Relaxed crystal structures

CuPa2O6 (Immm), relaxed in r2SCAN:
{"group": "Immm", "cell": {"a": 8.155, "b": 8.005, "c": 8.175}, "sites": [["Cu", "2b", 0, 0.5, 0.5], ["Cu", "2d", 0.5, 0, 0.5], ["Pa", "8k", 0.25, 0.25, 0.25], ["O", "8n", 0.3287, 0.174, 0], ["O", "8l", 0, 0.3229, 0.165], ["O", "8m", 0.1867, 0, 0.2964]]}

CuPa2O6 (P21/c), relaxed in r2SCAN:
{"group": "P2_1/n", "cell": {"a": 3.814, "b": 5.218, "c": 11.276, "beta": 90.39}, "sites": [["Cu", "2a", 0, 0, 0], ["Pa", "4e", 0.0072, 0.072, 0.3415], ["O", "4e", 0.4141, 0.2665, 0.0194], ["O", "4e", 0.4723, 0.3368, 0.3485], ["O", "4e", 0.5276, 0.8547, 0.3066]]}

Pa2O5 (R-3m), relaxed in r2SCAN:
{"group": "R-3m", "cell": {"a": 3.87, "c": 22.016}, "sites": [["Pa", "6c", 0, 0, 0.0949], ["O", "3a", 0, 0, 0], ["O", "6c", 0, 0, 0.1998], ["O", "6c", 0, 0, 0.411]]}

CuPa2O6 (Cmce), relaxed in r2SCAN:
{"group": "Cmce", "cell": {"a": 15.561, "b": 5.349, "c": 5.322}, "sites": [["Cu", "4a", 0, 0, 0], ["Pa", "8d", 0.3435, 0, 0], ["O", "8e", 0.25, 0.2762, 0.25], ["O", "16g", 0.0886, 0.1814, 0.182]]}
